Tetragonal YAgF4 from first principles

YAgF4 was derived from LaAgF4 (P4/mmm; itself a constructed crystal) by replacing La by Y.

Method
We optimised the atoms and lattice with plane-wave HSE06 in VASP, keeping the symmetry. For comparison we relaxed it with r2SCAN (VASP) and the machine-learned potential PET-MAD-S 1.6.

Computing times, on virtual CPUs of a shared AMD EPYC server
Method | k-points | One run
HSE06 (VASP) | 4×4×3 | not given
r2SCAN (VASP) | 6×6×4 | not given
SCAN (GPAW) | 6×6×4 | 3.2 min on 2 CPUs
TASK (VASP) | 6×6×4 | not given
PBE0-1/3 (VASP) | 3×3×2 | not given
HSE06+BSE (VASP) | 6×6×4 | not given
PET-MAD-S 1.6 | n/a | under 1 s on 1 CPU
One run is the wall time to compute the 6-atom cell from scratch, at fixed geometry with those k-points, plus any analysis of its bands, orbitals and charges, which differs between methods. Semilocal runs correct the energies, forces and stresses of HSE06 (VASP) for a coarse k-mesh, and a single run's time leaves them out. The time of a method with +BSE in its name includes its semilocal bands and screening, but not the run whose gap it borrows.

A machine-learned potential finds that this structure, once disturbed, distorts and gains at least 8 meV per atom. Optical values are for the mean permittivity over polarisations, from direct transitions, broadened by 0.1 eV or more, and lack excitons, local fields and phonons. They have a k-mesh of their own (16×16×10), which can leave them a few per cent off. For HSE06 they come from its own bands, often on a coarser mesh. The onset of absorption is not the band gap. In tests on known crystals, it was typically 23% too low in PBEsol and 8% too low in r2SCAN, but 9% too high with the hybrid HSE06. In tests on transparent crystals, the index at 589 nm was typically 11% too high in PBEsol and 6% too high in r2SCAN, and 3 or 4% off with the hybrid HSE06. The HSE06 k-mesh is coarse, which can put its gap about 0.05 eV off.

Properties
Property | HSE06 | r2SCAN | PET-MAD-S 1.6
Band gap (eV) | 4.75 | 3.09 | n/a
Formation energy (eV/atom) | −3.269 | −3.367 | −3.368
Volume per atom (Å³) | 14.49 | 14.20 | 14.13
Onset of strong absorption (10 per μm), in eV | 7.71 | 6.20 | n/a
Reflectance at 589 nm (%) | 4.1 | 5.4 | n/a
Refractive index at 589 nm | 1.51 | 1.60 | n/a

In HSE06 the gap is nearly direct; the conduction edge is mainly Ag s. PBE0-1/3 typically makes a semiconductor's gap 1.1 eV too wide. The hybrid PBE0-1/3 in the program VASP disagrees on the band gap, giving 6.43 eV. Excitons were added by the Bethe-Salpeter equation (HSE06+BSE, in VASP), on r2SCAN bands moved rigidly to the gap of HSE06. In tests, such excitons' binding energies lay 10 to 90% above those of published calculations. The ions are held still. In a polar crystal their screening weakens the real binding, at times severalfold if it is well under 1 eV. The equation's k-mesh and limited bands can put its refractive index 5% off, or 10% near the absorption edge. HSE06's gap is often 1 to 3 eV too narrow in a wide-gap crystal, and about 1 eV in a thin film, which puts the excitons too low by as much, and an index up to 15% too high. In HSE06+BSE, the lowest direct exciton's binding energy is 2.13 eV and the mean refractive index at 589 nm is 1.64. The binding energy counts from the smallest direct gap, and that exciton is dark or weak.

Stability
At 0 K, PBEsol in the program VASP finds no imaginary vibration at the zone centre, though PET-MAD-S 1.6 finds it unstable, with imaginary vibration in a supercell of 48 atoms (down to 45i cm⁻¹).

Structure
The crystal is tetragonal (P4/mmm). Its primitive cell in extended XYZ format, in Å:
6
Lattice="3.8275 0 0 0 3.8275 0 0 0 5.933" pbc="T T T"
F 0 1.914 1.714
F 0 1.914 4.219
F 1.914 0 1.714
F 1.914 0 4.219
Ag 0 0 0
Y 1.914 1.914 2.967

Y has 8 F at 2.29 Å; Ag has 8 F at 2.57 Å.